Relaxed structures: R-3c NdAlO3(10-14) on Fd-3m Si(110)

1 cell of NdAlO3(10-14) on 2 of Si(110), with [1-210] along [001]; the film is strained by +2.5% and +2.2% in the plane and −1.2% along its normal. The learned potential PET-MAD placed the film on the substrate, for up to three pairs of terminations. DFT then relaxed up to 6 Å on each side of the interface, with the rest of the substrate held and the rest of the film rigid, and the same atoms of each slab alone.

The interface (14 Al, 4 H, 14 Nd, 42 O and 48 Si atoms), relaxed in r2SCAN+rVV10:
122
Lattice="0 5.431 0 -7.6806 0 0 0 0 56" pbc="T T F"
H -7.673 2.223 7.144
H -3.832 2.223 7.144
H -5.749 4.58 7.144
H -1.909 4.58 7.144
Si -5.753 0.02 8.36
Si -1.913 0.02 8.36
Si -7.672 1.355 8.361
Si -3.832 1.355 8.361
Si -7.675 2.723 10.26
Si -3.835 2.723 10.26
Si -5.754 4.077 10.259
Si -1.914 4.077 10.259
Si -5.758 0.004 12.174
Si -1.918 0.004 12.174
Si -7.677 1.359 12.173
Si -3.836 1.359 12.173
Si -3.84 2.716 14.087
Si 0 2.716 14.087
Si -5.76 4.073 14.087
Si -1.92 4.073 14.087
Si -5.76 0 16.007
Si -1.92 0 16.007
Si -3.84 1.358 16.007
Si 0 1.358 16.007
Si -3.84 2.716 17.928
Si 0 2.716 17.928
Si -5.76 4.073 17.928
Si -1.92 4.073 17.928
Si -5.76 0 19.848
Si -1.92 0 19.848
Si -3.84 1.358 19.848
Si 0 1.358 19.848
Si -3.84 2.716 21.768
Si 0 2.716 21.768
Si -5.76 4.073 21.768
Si -1.92 4.073 21.768
Si -5.76 0 23.688
Si -1.92 0 23.688
Si -3.84 1.358 23.688
Si 0 1.358 23.688
Si -7.674 2.73 25.594
Si -3.851 2.705 25.623
Si -5.749 4.081 25.621
Si -1.935 4.067 25.606
Si -1.925 0.011 27.504
Si -0.003 1.34 27.47
Si -3.843 1.373 27.58
Si -5.761 5.427 27.569
Si -0.09 2.543 29.447
Si -3.7 2.837 29.449
Si -5.938 3.967 29.433
Si -1.831 4.23 29.49
O -3.205 1.962 30.882
O -6.474 4.83 30.877
Nd -0.858 0.696 31.845
Nd -4.728 0.585 32.073
Al -2.831 3.339 32.135
Al -6.704 3.418 32.135
O -0.938 3.172 32.24
O -4.751 3.575 32.28
O -6.574 1.772 33.02
O -2.699 5.005 33.031
O -6.862 4.572 33.536
O -2.941 2.216 33.573
O -4.777 0.481 34.568
Al -6.709 0.655 34.627
Al -2.837 0.675 34.626
O -0.929 0.846 34.723
Nd -4.761 3.397 34.673
Nd -0.951 3.356 34.66
O -6.553 2.214 35.743
O -2.806 4.541 35.732
O -3.028 1.812 36.134
O -6.748 4.934 36.141
O -0.984 3.236 37.18
Nd -4.797 0.653 37.252
Nd -0.952 0.665 37.261
Al -6.712 3.374 37.257
Al -2.872 3.373 37.257
O -4.759 3.51 37.331
O -6.701 1.891 38.406
O -2.721 4.895 38.41
O -2.908 2.139 38.713
O -6.887 4.566 38.711
O -4.853 0.521 39.786
Al -6.741 0.657 39.863
Al -2.901 0.658 39.863
O -0.948 0.794 39.937
Nd -4.821 3.381 39.867
Nd -0.985 3.368 39.858
O -6.59 2.179 41.017
O -2.89 4.606 41.012
O -3.076 1.851 41.317
O -6.777 4.855 41.319
O -1.042 3.236 42.393
Nd -4.855 0.653 42.465
Nd -1.01 0.665 42.473
Al -6.77 3.374 42.469
Al -2.93 3.373 42.469
O -4.818 3.51 42.543
O -6.749 1.84 43.604
O -2.817 4.907 43.618
O -2.956 2.175 43.978
O -6.872 4.566 43.967
O -4.858 0.585 45.098
Al -6.78 0.65 45.127
Al -2.929 0.664 45.125
Nd -4.856 3.383 45.111
Nd -1.027 3.364 45.126
O -1.013 0.731 45.18
O -6.717 2.18 46.169
O -2.92 4.568 46.174
O -2.99 1.89 46.74
O -6.798 4.86 46.737
Al -6.767 3.159 47.682
Al -2.944 3.589 47.689
Nd -1.026 0.674 47.841
O -1.024 3.332 47.756
O -4.866 3.419 47.799
Nd -4.866 0.647 47.852
O -6.77 1.687 48.76
O -2.919 5.06 48.766

The strained slab of R-3c NdAlO3(10-14) alone (14 Al, 14 Nd and 42 O atoms), relaxed in r2SCAN+rVV10:
70
Lattice="0 5.431 0 -7.6806 0 0 0 0 32" pbc="T T F"
O -2.894 1.689 7.194
O -6.72 5.08 7.199
Nd -4.764 0.637 8.12
Nd -0.92 0.705 8.111
Al -2.852 3.166 8.238
O -0.927 3.286 8.164
O -4.768 3.476 8.217
Al -6.716 3.603 8.245
O -6.646 1.858 9.144
O -2.763 4.909 9.14
O -2.9 2.238 9.78
O -6.793 4.53 9.786
O -4.782 0.541 10.686
Al -6.697 0.678 10.767
Al -2.868 0.661 10.767
O -0.938 0.795 10.79
Nd -4.774 3.41 10.768
Nd -0.949 3.361 10.786
O -6.579 2.234 11.874
O -2.825 4.537 11.861
O -3.001 1.79 12.293
O -6.743 4.977 12.308
O -0.986 3.246 13.317
Nd -4.798 0.663 13.389
Nd -0.954 0.675 13.398
Al -6.714 3.383 13.394
Al -2.873 3.383 13.394
O -4.761 3.52 13.468
O -6.703 1.901 14.542
O -2.723 4.905 14.547
O -6.888 4.576 14.848
O -2.909 2.149 14.85
O -4.855 0.53 15.923
Al -6.743 0.667 16
Al -2.903 0.668 16
Nd -4.823 3.39 16.004
Nd -0.987 3.378 15.995
O -0.95 0.804 16.074
O -2.892 4.616 17.149
O -6.592 2.189 17.154
O -3.077 1.86 17.454
O -6.779 4.865 17.456
O -1.044 3.246 18.529
Nd -4.857 0.663 18.602
Nd -1.012 0.675 18.61
Al -6.772 3.383 18.606
Al -2.932 3.383 18.606
O -4.819 3.52 18.68
O -6.751 1.85 19.741
O -2.819 4.917 19.755
O -2.958 2.185 20.115
O -6.874 4.576 20.104
O -4.86 0.595 21.235
Nd -4.857 3.393 21.248
Al -6.781 0.66 21.264
Al -2.93 0.673 21.262
O -1.014 0.74 21.317
Nd -1.029 3.374 21.263
O -6.719 2.19 22.306
O -2.922 4.578 22.311
O -2.992 1.9 22.877
O -6.8 4.869 22.874
Al -6.769 3.169 23.819
Al -2.946 3.599 23.826
O -1.026 3.342 23.893
O -4.867 3.428 23.936
Nd -4.868 0.657 23.989
Nd -1.028 0.684 23.978
O -6.771 1.697 24.897
O -2.921 5.07 24.903
